Relaxed structures from a DFT study of these cases:
- an O vacancy near the interface of amorphous SiO2 on amorphous InGaZnO4 (model 2)
- an O vacancy with added H near the interface of amorphous SiO2 on amorphous InGaZnO4 (model 2)

They can include metastable forms and reference structures, such as a clean host or a free molecule. Learned potentials proposed many of the starting structures, and made any amorphous part.

A periodic cell (Ga20HIn20O149Si35Zn20, charge +1), relaxed in r2SCAN:
245
Lattice="11 0 0 0 11 0 0 0 26.7144" pbc="T T T"
In 8.431 5.781 0.049
In 0.04 9.032 0.055
Zn 9.067 1.16 0.215
O 7.03 1.443 0.15
O 3.586 9.026 0.184
O 7.29 3.94 0.5
Zn 10.773 3.518 0.575
O 6.711 6.878 0.71
O 6.844 9.469 0.879
Zn 5.94 0.154 0.958
O 9.78 10.545 0.963
Ga 2.593 10.505 1.099
Zn 2.697 7.546 1.238
O 9.778 7.814 1.278
Zn 2.402 2.527 1.696
O 3.982 6.198 1.653
O 4.273 0.058 1.776
O 9.607 2.415 1.785
O 1.471 9.174 1.801
O 1.076 4.069 1.971
O 9.12 5.325 2.043
O 1.662 0.833 2.144
In 8.533 9.223 2.233
Zn 10.749 6.556 2.314
Zn 10.614 0.703 2.419
In 7.927 3.434 2.535
In 5.735 6.652 2.555
O 1.522 6.828 2.927
O 3.519 3.272 3.016
In 2.85 5.213 3.13
O 6.652 1.99 3.326
O 7.494 7.634 3.403
Ga 4.613 10.238 3.431
O 8.998 10.806 3.506
O 6.782 5.062 3.584
Ga 1.671 8.588 3.61
O 3.585 8.723 3.643
In 0.068 3.572 3.713
O 6.419 10.182 3.715
Ga 8.522 5.989 3.77
Zn 4.872 2.354 3.994
Zn 1.972 0.822 4.222
O 0.21 1.625 4.246
O 9.172 4.072 4.342
Ga 7.425 0.65 4.367
O 4.454 6.222 4.384
O 10.086 6.764 4.367
O 3.908 0.591 4.468
O 0.973 10.009 4.601
O 1.553 4.637 5.006
Zn 10.13 0.079 5.127
Zn 6.941 8.671 5.066
Ga 5.774 5.131 5.264
Ga 3.767 7.69 5.404
O 1.85 7.78 5.515
O 8.659 1.323 5.61
O 4.628 3.622 5.569
O 5.064 9 5.886
Ga 2.798 3.603 5.996
In 0.302 6.342 6.017
O 6.683 6.753 6.051
O 8.345 9.59 6.056
O 6.192 0.977 6.221
O 2.429 1.788 6.244
In 9.039 3.235 6.328
O 7.082 4.243 6.343
Ga 1.155 9.482 6.438
In 4.372 0.019 6.474
O 0.03 10.957 6.913
O 9.61 5.314 7.005
O 4.022 6.699 7.022
Zn 6.145 2.728 7.214
Ga 7.797 5.827 7.215
Zn 7.861 0.414 7.258
Ga 0.926 1.489 7.331
O 10.898 2.996 7.312
O 2.74 9.899 7.263
Zn 5.618 7.765 7.439
O 10.923 8.321 7.403
Ga 9.117 8.884 7.522
O 2.812 4.079 7.769
O 8.018 2.32 8.059
O 1.138 6.112 8.129
Ga 3.017 5.858 8.272
O 8.314 7.409 8.265
Zn 10.951 4.542 8.459
O 4.452 0.652 8.582
Zn 3.413 2.433 8.605
O 8.42 10.153 8.748
O 7.139 5.34 8.936
O 5.517 8.928 8.881
O 1.744 1.489 9.008
O 5.305 3.101 8.955
Ga 0.671 7.796 9.164
In 3.594 9.753 9.172
O 2.561 7.865 9.61
Ga 8.664 6.198 9.735
Ga 8.569 2.724 9.752
Ga 5.662 4.685 9.837
O 4.118 5.728 9.787
O 9.486 4.415 9.974
Zn 9.838 10.629 10.03
O 9.967 1.56 10.061
O 0.396 9.48 10.05
O 10.421 6.88 10.203
In 7.077 9.075 10.209
In 5.305 1.369 10.409
Ga 0.689 2.039 10.379
O 1.14 3.84 10.674
O 7.327 2.018 10.929
Ga 3.578 7.137 11.069
O 7.93 7.263 11.075
O 3.467 10.634 11.079
Zn 10.907 5.218 11.336
O 4.082 2.837 11.358
O 6.09 10.612 11.387
O 5.244 7.931 11.528
O 6.308 4.758 11.575
O 8.743 9.824 11.554
Ga 2.709 4.001 11.684
In 1.55 9.989 11.707
O 0.91 0.999 11.856
O 2.886 5.785 12.158
In 9.658 7.999 12.284
In 7.663 0.548 12.414
In 6.521 6.564 12.525
O 2.765 8.366 12.456
In 4.538 9.639 12.666
Zn 5.418 3.521 12.815
O 10.877 6.379 12.822
Zn 1.615 6.943 13.348
O 0.24 9.185 13.286
O 6.064 1.811 13.404
O 2.236 3.617 13.442
In 1.594 1.743 13.619
O 8.141 7.191 13.728
H 9.841 1.965 14.02
O 2.143 10.79 13.988
O 8.778 0.452 14.114
O 10.561 2.636 14.126
In 3.89 5.03 14.217
O 5.27 6.943 14.164
O 5.38 10.52 14.343
Si 0.958 9.858 14.6
Si 5.499 1.076 14.75
O 2.517 6.479 15.096
O 3.973 1.672 15.196
O 9.197 8.924 15.212
Si 8.296 7.592 15.291
Si 9.306 10.525 15.329
O 10.914 10.822 15.397
O 1.537 8.793 15.647
Si 5.401 7.375 15.711
O 1.366 2.476 15.838
Si 10.727 2.959 15.76
O 6.592 1.476 15.919
O 6.879 7.934 16.01
O 4.173 8.381 16.021
O 9.036 6.435 16.12
Si 2.667 7.745 16.119
O 9.375 2.247 16.288
Si 3.005 2.45 16.25
O 3.637 3.95 16.369
O 10.69 4.445 16.361
O 5.129 6.044 16.635
O 8.538 10.91 16.709
Si 7.999 1.43 16.756
Si 9.647 5.41 17.195
Si 4.666 4.719 17.416
O 2.993 1.736 17.662
O 2.451 7.452 17.689
O 5.956 3.855 17.787
O 8.476 4.539 17.874
O 7.706 2.027 18.222
O 10.425 6.229 18.334
O 0.633 0.785 18.517
Si 7.365 3.577 18.545
O 3.777 4.926 18.715
Si 1.944 1.714 18.889
Si 2.525 7.913 19.24
O 1.43 3.198 19.273
O 9.832 9.726 19.385
O 2.911 9.467 19.457
Si 10.788 0.018 19.691
Si 10.829 6.554 19.87
O 1.098 7.54 19.878
O 2.849 1.062 20.052
O 7.285 3.808 20.125
O 3.623 7.095 20.083
Si 3.846 5.514 20.222
O 9.857 1.116 20.449
O 0.151 5.128 20.588
O 9.683 7.41 20.636
Si 2.522 10.569 20.589
Si 1.301 3.988 20.7
O 0.926 10.506 20.73
O 5.293 5.343 20.841
Si 9.266 8.97 20.753
O 2.7 4.732 21.048
O 7.674 9.049 21.078
Si 6.499 4.444 21.393
O 1.02 2.827 21.789
Si 9.36 0.598 21.915
O 7.741 0.545 22.033
O 9.799 9.989 21.959
O 3.182 10.406 22.018
O 7.449 5.417 22.218
O 5.847 3.251 22.254
Si 7.217 10.01 22.334
O 5.632 9.858 22.409
O 10.049 1.548 23.018
Si 4.372 10.604 23.07
Si 0.5 2.264 23.208
O 4.82 1.118 23.372
O 9.704 4.997 23.383
O 8.833 7.399 23.369
Si 8.323 5.854 23.501
Si 5.296 2.631 23.617
O 7.831 9.711 23.811
O 1.425 1.204 24.03
O 3.964 3.391 24.195
O 0.559 3.496 24.234
O 1.005 6.024 24.269
Si 8.899 8.639 24.409
O 3.873 9.946 24.445
Si 10.848 4.909 24.491
O 6.466 2.785 24.739
O 3.272 7.347 24.822
O 10.337 9.154 24.842
O 7.598 5.578 24.886
Si 2.102 6.382 25.402
O 5.628 8.345 25.427
Si 4.04 8.66 25.398
Si 1.254 1.253 25.658
Si 3.493 3.533 25.731
O 8.208 8.102 25.808
O 2.776 4.962 25.941
O 10.285 4.925 26.031
O 10.832 1.828 26.182
O 2.425 2.352 26.26
O 1.581 10.794 26.261
Si 6.402 2.895 26.359
Si 6.769 8.232 26.535
O 1.336 7.157 26.595
O 4.799 3.18 26.675

A periodic cell (Ga20HIn20O149Si35Zn20, charge +1), relaxed in r2SCAN:
245
Lattice="11 0 0 0 11 0 0 0 26.7144" pbc="T T T"
In 8.409 5.771 0.046
In 0.018 9.021 0.049
Zn 9.048 1.157 0.215
O 7.015 1.443 0.162
O 3.57 9.014 0.18
O 7.268 3.937 0.521
Zn 10.762 3.513 0.575
O 6.692 6.869 0.714
Zn 5.92 0.139 0.934
O 6.828 9.458 0.874
O 9.759 10.539 0.956
Ga 2.576 10.49 1.087
Zn 2.688 7.535 1.238
O 9.766 7.815 1.29
Zn 2.389 2.518 1.689
O 3.977 6.192 1.662
O 4.256 0.052 1.765
O 9.608 2.407 1.8
O 1.463 9.164 1.805
O 1.072 4.066 1.966
O 9.113 5.323 2.046
O 1.644 0.822 2.135
In 8.516 9.223 2.233
Zn 10.746 6.55 2.307
Zn 10.604 0.692 2.412
In 7.93 3.431 2.545
In 5.733 6.642 2.563
O 1.516 6.816 2.931
O 3.492 3.253 3.03
In 2.849 5.205 3.133
O 6.654 1.991 3.337
O 7.49 7.625 3.41
Ga 4.615 10.228 3.412
O 9.003 10.8 3.507
O 6.79 5.058 3.596
Ga 1.674 8.575 3.612
In 0.082 3.563 3.711
O 3.588 8.717 3.654
O 6.421 10.171 3.695
Ga 8.53 5.987 3.777
Zn 4.868 2.35 3.98
Zn 1.987 0.802 4.187
O 0.248 1.627 4.276
O 9.191 4.071 4.346
Ga 7.422 0.643 4.372
O 4.459 6.215 4.396
O 10.089 6.759 4.383
O 3.907 0.577 4.462
O 0.978 9.999 4.602
O 1.564 4.639 5.016
Zn 10.154 0.072 5.115
Zn 6.942 8.656 5.061
Ga 5.791 5.131 5.272
Ga 3.771 7.68 5.417
O 1.854 7.771 5.519
O 8.689 1.319 5.594
O 4.652 3.618 5.561
O 5.086 8.979 5.892
Ga 2.824 3.639 6.013
In 0.307 6.334 6.026
O 8.358 9.552 6.047
O 6.693 6.725 6.09
O 6.23 0.921 6.167
O 2.505 1.815 6.304
In 9.076 3.231 6.321
O 7.106 4.224 6.343
Ga 1.161 9.472 6.44
In 4.393 10.984 6.455
O 0.055 10.961 6.91
O 9.599 5.312 7.049
O 4.035 6.705 7.041
Zn 6.181 2.675 7.121
Zn 7.916 0.384 7.229
Ga 0.951 1.493 7.317
O 10.943 3.017 7.301
Ga 7.766 5.773 7.28
O 2.755 9.873 7.257
O 10.924 8.308 7.408
Zn 5.636 7.758 7.459
Ga 9.111 8.824 7.512
O 2.875 4.111 7.789
O 8.039 2.288 8.026
O 1.155 6.111 8.128
Ga 3.043 5.893 8.318
O 8.269 7.387 8.312
Zn 3.46 2.371 8.464
Zn 10.965 4.558 8.468
O 4.505 0.595 8.551
O 8.467 10.133 8.717
O 5.361 3.01 8.85
O 5.53 8.886 8.929
O 1.798 1.485 8.986
O 7.126 5.267 9.03
Ga 0.701 7.786 9.172
In 3.603 9.736 9.171
O 2.62 7.798 9.582
Ga 8.625 2.699 9.695
O 4.169 5.71 9.844
Ga 8.678 6.183 9.768
O 10.028 1.545 9.902
Ga 5.592 4.531 9.859
O 9.509 4.4 10.005
O 0.516 9.482 10.042
Zn 9.938 10.61 9.958
O 10.434 6.878 10.19
In 7.146 9.077 10.187
Ga 0.718 2.073 10.315
In 5.338 1.361 10.387
O 1.194 3.858 10.671
O 7.401 2.131 10.98
Ga 3.61 7.148 11.104
O 7.959 7.245 11.127
O 3.537 10.716 11.053
O 4.374 3.156 11.187
O 6.179 10.644 11.349
Zn 10.942 5.212 11.372
O 8.825 9.844 11.468
Ga 2.792 4.035 11.638
H 7.301 4.154 11.617
O 5.29 7.912 11.581
O 6.509 4.723 11.668
In 1.603 10.081 11.744
O 0.845 1.024 11.78
O 2.864 5.816 12.19
In 9.689 8.049 12.297
In 7.745 0.577 12.422
O 2.815 8.43 12.408
In 6.596 6.66 12.643
In 4.597 9.687 12.631
O 10.878 6.406 12.812
Zn 5.315 3.488 13.008
O 2.547 3.427 13.347
Zn 1.577 7.087 13.344
O 0.314 9.114 13.322
O 6.028 1.766 13.388
In 1.262 1.875 13.589
O 8.195 7.375 13.798
O 2.05 10.922 13.894
O 10.586 3.021 14.026
In 3.832 5.124 14.248
O 5.305 6.936 14.237
O 8.469 10.887 14.15
O 5.321 10.483 14.357
Si 0.964 9.943 14.594
Si 5.486 1.034 14.767
O 2.492 6.603 15.073
O 4.008 1.655 15.238
O 10.84 10.872 15.302
Si 8.352 7.566 15.413
Si 9.276 10.39 15.425
Si 10.651 3.052 15.619
O 9.384 8.78 15.597
O 1.639 8.976 15.679
O 1.342 2.471 15.776
Si 5.434 7.377 15.793
O 6.608 1.424 15.896
O 9.301 2.283 16.128
O 8.936 6.242 16.091
Si 2.683 7.839 16.137
O 6.913 7.925 16.09
O 4.219 8.394 16.093
Si 2.961 2.446 16.192
O 3.609 3.966 16.316
O 10.702 4.402 16.508
Si 8.021 1.437 16.719
O 5.114 6.034 16.674
O 8.592 10.93 16.79
Si 9.62 5.361 17.256
Si 4.644 4.679 17.405
O 2.948 1.79 17.639
O 2.404 7.489 17.682
O 5.942 3.815 17.751
O 8.463 4.533 18
O 7.721 2.015 18.194
O 10.357 6.3 18.335
O 0.594 0.794 18.507
Si 7.33 3.537 18.556
O 3.764 4.87 18.714
Si 1.901 1.737 18.859
Si 2.498 7.921 19.241
O 1.375 3.208 19.274
O 9.807 9.736 19.396
O 2.889 9.471 19.474
Si 10.756 0.036 19.687
Si 10.793 6.575 19.872
O 1.081 7.536 19.893
O 2.816 1.079 20.017
O 3.614 7.08 20.036
O 7.185 3.726 20.139
Si 3.814 5.499 20.206
O 9.825 1.127 20.46
O 0.098 5.136 20.574
Si 2.494 10.597 20.578
Si 1.252 4 20.692
O 9.665 7.429 20.666
O 0.898 10.53 20.73
Si 9.243 8.986 20.762
O 5.247 5.331 20.866
O 2.648 4.753 21.036
O 7.65 9.063 21.086
Si 6.443 4.41 21.401
O 0.986 2.849 21.798
Si 9.334 0.607 21.925
O 9.774 10 21.974
O 3.161 10.457 22.009
O 7.716 0.553 22.06
O 7.422 5.366 22.218
O 5.787 3.228 22.275
Si 7.192 10.015 22.346
O 5.606 9.865 22.416
O 10.025 1.555 23.03
Si 4.341 10.601 23.076
Si 0.476 2.268 23.211
O 4.796 1.099 23.445
O 9.681 4.986 23.389
O 8.784 7.377 23.365
Si 8.289 5.827 23.497
Si 5.262 2.619 23.647
O 7.803 9.697 23.822
O 1.403 1.203 24.031
O 3.932 3.386 24.218
O 0.539 3.489 24.254
O 0.982 6.016 24.28
Si 8.871 8.616 24.403
O 3.823 9.903 24.425
Si 10.824 4.901 24.497
O 6.439 2.793 24.76
O 3.261 7.31 24.84
O 10.314 9.12 24.835
O 7.57 5.554 24.888
Si 2.077 6.363 25.416
O 5.611 8.337 25.425
Si 4.02 8.637 25.392
Si 1.229 1.242 25.656
Si 3.466 3.522 25.752
O 8.19 8.079 25.811
O 2.737 4.943 25.973
O 10.263 4.92 26.04
O 10.812 1.819 26.19
O 2.404 2.332 26.273
O 1.554 10.779 26.257
Si 6.379 2.896 26.377
Si 6.751 8.219 26.532
O 1.316 7.148 26.606
O 4.773 3.174 26.699

A periodic cell (Ga20HIn20O149Si35Zn20, charge +1), relaxed in r2SCAN:
245
Lattice="11 0 0 0 11 0 0 0 26.7144" pbc="T T T"
In 8.401 5.752 0.022
O 7.029 1.429 0.123
In 0.046 9.033 0.079
Zn 9.067 1.165 0.22
O 3.591 9.03 0.186
O 7.296 3.917 0.491
Zn 10.773 3.526 0.577
O 6.692 6.854 0.717
Zn 5.943 0.14 0.937
O 6.846 9.452 0.882
O 9.779 10.555 0.971
Ga 2.605 10.503 1.118
Zn 2.705 7.55 1.245
O 9.796 7.84 1.321
Zn 2.405 2.53 1.698
O 3.984 6.2 1.669
O 4.29 0.048 1.786
O 9.614 2.423 1.798
O 1.487 9.173 1.819
O 1.079 4.075 1.971
O 9.11 5.331 2.034
O 1.674 0.834 2.16
In 8.529 9.23 2.247
Zn 10.754 6.547 2.313
Zn 10.615 0.7 2.43
In 7.928 3.438 2.535
In 5.737 6.652 2.572
O 1.521 6.826 2.944
O 3.507 3.265 3.038
In 2.848 5.213 3.132
O 6.663 1.987 3.327
O 7.496 7.628 3.411
Ga 4.63 10.223 3.438
O 8.999 10.809 3.515
O 6.788 5.059 3.592
Ga 1.673 8.583 3.626
In 0.065 3.553 3.7
O 3.589 8.715 3.663
O 6.435 10.169 3.723
Ga 8.531 5.991 3.77
Zn 4.879 2.34 3.98
Zn 1.981 0.819 4.232
O 0.205 1.613 4.252
O 9.18 4.08 4.346
Ga 7.428 0.652 4.382
O 4.461 6.215 4.407
O 10.094 6.755 4.383
O 3.928 0.577 4.473
O 0.978 10.002 4.622
O 1.556 4.631 4.998
Zn 10.129 0.053 5.139
Zn 6.964 8.665 5.08
Ga 5.792 5.131 5.273
Ga 3.77 7.684 5.421
O 1.848 7.773 5.542
O 8.678 1.326 5.617
O 4.655 3.607 5.563
O 5.077 8.986 5.892
Ga 2.819 3.59 5.959
In 0.321 6.306 6.011
O 8.404 9.552 6.048
O 6.705 6.764 6.076
O 6.22 0.952 6.202
O 2.415 1.787 6.186
In 9.045 3.251 6.328
O 7.093 4.263 6.361
Ga 1.171 9.487 6.459
In 4.398 10.997 6.474
O 0.048 10.97 6.928
O 9.599 5.347 7.046
O 4.029 6.698 7.049
Zn 6.145 2.719 7.181
Zn 7.891 0.429 7.264
Ga 0.927 1.526 7.288
O 10.904 3.039 7.318
Ga 7.783 5.837 7.268
O 2.761 9.892 7.275
Zn 5.628 7.756 7.452
O 10.953 8.361 7.493
Ga 9.13 8.873 7.548
O 2.819 4.049 7.733
O 8.011 2.341 8.033
O 1.152 6.099 8.126
Ga 3.02 5.806 8.255
O 8.306 7.436 8.364
Zn 10.9 4.576 8.505
O 4.468 0.644 8.574
Zn 3.448 2.431 8.597
O 8.458 10.179 8.73
O 5.322 3.083 8.902
O 5.563 8.958 8.86
O 1.756 1.505 8.964
O 7.053 5.401 8.977
Ga 0.695 7.754 9.179
In 3.642 9.749 9.18
O 2.545 7.927 9.625
Ga 8.503 2.73 9.74
O 4.023 5.672 9.831
Ga 8.594 6.174 9.817
Ga 5.588 4.625 9.867
O 9.945 1.602 9.968
O 9.405 4.411 10.016
Zn 9.864 10.694 10.017
O 10.441 6.793 10.184
In 7.115 9.071 10.194
Ga 0.661 2.086 10.283
O 0.27 9.321 10.378
In 5.22 1.315 10.476
O 1.06 3.869 10.679
O 7.26 1.998 10.885
Ga 3.514 7.133 11.081
O 3.567 10.676 11.083
O 4.117 3.021 11.193
O 8.004 7.284 11.226
O 5.246 7.825 11.431
O 6.121 10.551 11.404
Zn 10.8 5.159 11.459
O 8.746 9.894 11.484
Ga 2.668 4.056 11.633
O 6.359 4.737 11.564
O 0.875 1.028 11.736
In 1.678 10.105 11.814
In 9.939 8.204 11.903
O 2.618 5.859 12.124
In 7.639 0.605 12.394
In 6.512 6.518 12.543
O 2.831 8.418 12.468
In 4.679 9.5 12.701
Zn 5.365 3.57 12.791
O 10.614 6.424 12.879
O 5.891 1.805 13.302
O 2.393 3.53 13.383
Zn 1.457 7.075 13.391
O 0.379 9.002 13.382
In 1.167 1.919 13.546
H 9.118 6.271 13.695
O 1.908 10.98 13.939
O 8.7 0.364 14.041
O 10.531 3.097 14.028
O 8.201 6.481 14.075
O 5.43 7.388 14.09
In 3.763 5.07 14.203
O 5.381 10.505 14.352
Si 5.426 1.078 14.702
Si 0.94 9.896 14.652
O 8.911 8.836 14.915
O 2.484 6.617 15.072
O 3.928 1.612 15.194
Si 9.146 10.419 15.234
O 10.745 10.62 15.445
Si 8.359 7.431 15.455
Si 10.621 3.052 15.621
Si 5.452 7.372 15.705
O 1.741 9.011 15.715
O 6.566 1.544 15.795
O 1.27 2.424 15.771
O 9.339 2.217 16.159
Si 2.893 2.398 16.161
O 6.954 7.669 16.204
Si 2.71 7.819 16.174
O 4.263 8.334 16.195
O 3.55 3.909 16.26
O 5.077 5.89 16.322
O 9.374 6.663 16.405
O 10.675 4.415 16.487
Si 7.973 1.427 16.625
O 8.392 10.856 16.607
Si 4.617 4.662 17.279
Si 9.712 5.391 17.353
O 2.913 1.779 17.623
O 5.898 3.83 17.741
O 2.378 7.473 17.712
O 8.371 4.616 17.806
O 7.699 2.031 18.102
O 0.597 0.782 18.525
Si 7.331 3.56 18.469
O 3.763 5.011 18.572
O 10.473 6.009 18.606
Si 1.9 1.731 18.87
O 1.385 3.204 19.312
Si 2.526 7.914 19.267
O 9.848 9.693 19.438
O 2.916 9.467 19.47
Si 10.782 0.01 19.71
O 2.844 1.073 20.004
O 1.133 7.536 19.97
O 7.303 3.724 20.069
Si 3.91 5.503 20.113
Si 10.901 6.51 20.072
O 3.656 7.085 20.056
O 9.843 1.1 20.471
Si 2.53 10.593 20.578
O 5.386 5.332 20.665
O 0.936 10.525 20.746
Si 1.399 3.958 20.762
O 9.743 7.4 20.774
Si 9.303 8.957 20.823
O 0.293 5.141 20.859
O 2.849 4.652 20.98
O 7.708 9.038 21.132
Si 6.528 4.416 21.319
O 1.157 2.777 21.838
Si 9.379 0.598 21.95
O 9.828 9.993 22.017
O 3.205 10.441 22.003
O 7.762 0.539 22.096
O 5.815 3.285 22.223
O 7.477 5.378 22.168
O 5.648 9.857 22.433
Si 7.235 10.001 22.379
O 10.086 1.567 23.025
Si 4.383 10.616 23.068
Si 0.547 2.252 23.231
O 4.832 1.131 23.362
O 9.694 4.968 23.394
O 8.816 7.366 23.388
Si 8.307 5.818 23.483
Si 5.292 2.649 23.593
O 7.835 9.684 23.859
O 1.446 1.186 24.069
O 3.957 3.393 24.19
O 0.581 3.497 24.246
O 0.995 6.027 24.281
Si 8.899 8.598 24.434
O 3.876 9.952 24.441
Si 10.847 4.9 24.492
O 6.465 2.794 24.716
O 3.262 7.355 24.827
O 7.559 5.539 24.858
O 10.339 9.107 24.867
Si 2.098 6.383 25.41
O 5.628 8.339 25.432
Si 4.04 8.666 25.395
Si 1.259 1.249 25.688
Si 3.495 3.533 25.729
O 8.208 8.046 25.832
O 2.779 4.963 25.944
O 10.273 4.922 26.031
O 10.837 1.831 26.199
O 2.431 2.354 26.279
Si 6.404 2.885 26.336
O 1.579 10.79 26.292
Si 6.762 8.21 26.544
O 1.339 7.15 26.613
O 4.805 3.178 26.666

A periodic cell (Ga20HIn20O149Si35Zn20, charge +1), relaxed in r2SCAN:
245
Lattice="11 0 0 0 11 0 0 0 26.7144" pbc="T T T"
In 8.401 5.766 0.028
In 0.025 9.043 0.055
Zn 9.054 1.176 0.216
O 7.015 1.447 0.162
O 3.576 9.024 0.189
O 7.269 3.941 0.511
Zn 10.771 3.53 0.576
O 6.691 6.866 0.712
Zn 5.926 0.136 0.925
O 6.839 9.459 0.874
O 9.768 10.562 0.959
Ga 2.586 10.509 1.096
Zn 2.689 7.549 1.241
O 9.78 7.845 1.301
Zn 2.4 2.539 1.704
O 3.981 6.207 1.669
O 4.271 0.058 1.768
O 9.608 2.427 1.786
O 1.468 9.183 1.807
O 1.077 4.085 1.971
O 9.114 5.344 2.03
O 1.663 0.841 2.144
In 8.526 9.244 2.239
Zn 10.755 6.567 2.3
Zn 10.613 0.718 2.416
In 7.937 3.45 2.54
In 5.738 6.662 2.566
O 1.522 6.839 2.937
O 3.491 3.273 3.06
In 2.853 5.228 3.142
O 6.665 2.017 3.346
O 7.494 7.646 3.409
Ga 4.628 10.243 3.421
O 9.006 10.825 3.506
O 6.796 5.08 3.599
Ga 1.676 8.602 3.611
In 0.09 3.581 3.722
O 3.592 8.734 3.655
O 6.434 10.191 3.708
Ga 8.536 6.009 3.761
Zn 4.883 2.372 3.996
Zn 1.993 0.837 4.214
O 0.226 1.634 4.25
O 9.192 4.089 4.333
Ga 7.434 0.666 4.374
O 4.475 6.237 4.403
O 10.095 6.781 4.369
O 3.931 0.598 4.459
O 0.99 10.02 4.612
O 1.568 4.666 5.018
Zn 10.15 0.071 5.122
Zn 6.961 8.68 5.073
Ga 5.804 5.158 5.282
Ga 3.779 7.707 5.41
O 1.861 7.79 5.528
O 8.691 1.328 5.611
O 4.662 3.641 5.585
O 5.087 9.008 5.889
Ga 2.825 3.632 5.995
In 0.313 6.366 6.018
O 8.4 9.568 6.036
O 6.711 6.777 6.103
O 6.232 0.98 6.194
O 2.466 1.815 6.217
In 9.062 3.248 6.309
O 7.117 4.275 6.351
Ga 1.185 9.492 6.45
In 4.406 0.031 6.46
O 0.058 10.966 6.918
O 9.639 5.325 7.001
O 4.02 6.718 7.035
Zn 6.169 2.744 7.179
Zn 7.901 0.44 7.252
Ga 0.966 1.5 7.297
O 10.942 3.012 7.257
Ga 7.827 5.838 7.259
O 2.775 9.921 7.257
O 10.97 8.332 7.443
Zn 5.615 7.774 7.452
Ga 9.164 8.89 7.515
O 2.822 4.107 7.771
O 8.031 2.357 8.041
O 1.139 6.13 8.211
Ga 3.034 5.881 8.303
O 8.425 7.406 8.321
Zn 10.988 4.538 8.407
O 4.516 0.67 8.561
Zn 3.478 2.463 8.584
O 8.462 10.18 8.71
O 5.365 3.119 8.923
O 5.552 8.944 8.887
O 1.817 1.498 8.962
O 7.169 5.365 8.985
Ga 0.715 7.818 9.223
In 3.627 9.787 9.165
O 2.619 7.879 9.591
Ga 8.597 2.754 9.729
O 4.155 5.73 9.806
Ga 8.693 6.216 9.795
O 10.029 1.614 9.869
Ga 5.688 4.666 9.891
O 9.541 4.462 9.962
Zn 9.914 10.688 9.964
O 0.463 9.515 10.067
In 7.136 9.132 10.177
Ga 0.732 2.062 10.294
In 5.361 1.389 10.4
O 10.503 6.943 10.424
O 1.218 3.829 10.663
O 7.401 2.04 10.943
Ga 3.613 7.146 11.062
O 7.963 7.318 11.104
O 3.521 10.709 11.053
O 4.231 2.975 11.27
Zn 10.976 5.168 11.283
O 6.158 10.639 11.368
O 5.277 7.931 11.529
O 8.822 9.907 11.465
O 6.391 4.792 11.615
Ga 2.783 4.01 11.688
In 1.609 10.082 11.728
O 0.803 1.016 11.77
O 2.789 5.831 12.12
In 9.643 8.105 12.269
O 2.812 8.429 12.406
In 7.719 0.581 12.452
In 6.562 6.604 12.562
In 4.604 9.669 12.614
Zn 5.48 3.538 12.849
O 10.881 6.188 12.956
O 0.312 8.946 13.331
O 6.067 1.787 13.406
O 2.383 3.524 13.411
Zn 1.695 7.079 13.355
In 1.223 1.871 13.576
H 10.572 5.668 13.714
O 8.231 7.295 13.751
O 1.962 10.881 13.852
O 10.553 3.041 14.068
O 5.309 6.943 14.181
O 8.423 10.78 14.152
In 3.873 5.002 14.26
O 5.293 10.493 14.341
Si 0.928 9.867 14.581
Si 5.472 1.04 14.75
O 2.506 6.551 15.086
O 3.977 1.641 15.206
O 10.796 10.784 15.283
Si 8.363 7.48 15.372
Si 9.231 10.315 15.436
O 9.367 8.706 15.607
Si 10.638 2.98 15.663
Si 5.438 7.308 15.746
O 1.667 8.942 15.659
O 1.305 2.378 15.789
O 6.579 1.391 15.912
O 9.015 6.153 15.999
O 9.291 2.198 16.143
Si 2.703 7.8 16.136
O 6.933 7.8 16.073
O 4.246 8.337 16.098
Si 2.931 2.389 16.193
O 3.554 3.914 16.338
O 10.7 4.314 16.576
O 5.11 5.943 16.599
Si 7.991 1.38 16.733
O 8.548 10.865 16.798
Si 9.599 5.307 17.251
Si 4.608 4.637 17.398
O 2.938 1.72 17.634
O 2.41 7.472 17.682
O 5.877 3.747 17.784
O 8.384 4.514 17.936
O 7.703 1.981 18.202
O 10.289 6.268 18.338
O 0.585 0.763 18.518
Si 7.292 3.501 18.551
O 3.736 4.905 18.697
Si 1.899 1.7 18.863
Si 2.481 7.907 19.241
O 1.386 3.18 19.263
O 9.798 9.713 19.412
O 2.869 9.456 19.474
Si 10.748 0.011 19.703
Si 10.767 6.551 19.864
O 1.049 7.521 19.858
O 2.81 1.056 20.03
O 7.193 3.72 20.133
O 3.582 7.077 20.067
Si 3.804 5.495 20.205
O 9.819 1.107 20.468
O 0.1 5.112 20.552
Si 2.485 10.574 20.591
Si 1.255 3.976 20.679
O 9.653 7.405 20.675
O 0.89 10.51 20.747
O 5.248 5.323 20.837
Si 9.234 8.964 20.779
O 2.651 4.725 21.031
O 7.642 9.048 21.104
Si 6.447 4.414 21.39
O 0.978 2.828 21.786
Si 9.332 0.594 21.937
O 9.767 9.983 21.987
O 3.155 10.426 22.018
O 7.714 0.543 22.07
O 7.428 5.38 22.195
O 5.793 3.243 22.275
O 5.602 9.863 22.429
Si 7.188 10.007 22.36
O 10.027 1.544 23.037
Si 4.336 10.604 23.08
Si 0.477 2.265 23.209
O 4.779 1.113 23.415
O 9.686 4.995 23.375
O 8.789 7.382 23.364
Si 8.29 5.832 23.482
Si 5.258 2.626 23.641
O 7.799 9.694 23.837
O 1.41 1.209 24.034
O 3.933 3.398 24.217
O 0.543 3.499 24.235
O 0.984 6.027 24.279
Si 8.874 8.616 24.41
O 3.832 9.926 24.444
Si 10.827 4.909 24.486
O 6.433 2.782 24.757
O 3.259 7.33 24.841
O 10.315 9.127 24.842
O 7.565 5.548 24.867
Si 2.077 6.377 25.417
O 5.614 8.343 25.43
Si 4.024 8.65 25.401
Si 1.236 1.256 25.661
Si 3.469 3.535 25.752
O 8.195 8.064 25.813
O 10.262 4.925 26.027
O 2.743 4.958 25.97
O 10.819 1.837 26.185
O 2.407 2.348 26.275
O 1.562 10.795 26.264
Si 6.377 2.896 26.374
Si 6.756 8.218 26.535
O 1.316 7.159 26.61
O 4.775 3.185 26.699
